Relaxed point defects in Zr2InGa5 (I4/mmm)

Each is one defect in a periodic cell, named by the atoms that it adds and removes. Nearby atoms may have rearranged, and its site needn't be the most stable one. Unless it was free, the lattice is the bulk crystal's, which may come from another functional.

One interstitial H atom (Ga5HInZr2), relaxed in r2SCAN with the lattice free:
9
Lattice="2.8282 -2.787 3.9745 2.787 -2.8282 -3.9745 3.3316 3.3316 -3.9479" pbc="T T T"
H 4.975 -0.665 -4.65
In 2.803 -2.837 -3.897
Zr 5.949 -2.37 -3.95
Zr 3.27 0.309 -3.95
Ga 4.268 -4.228 -1.968
Ga 1.412 -1.372 -1.968
Ga 4.298 -1.342 -1.891
Ga 2.931 -2.709 -0.022
Ga 4.192 -1.448 1.884
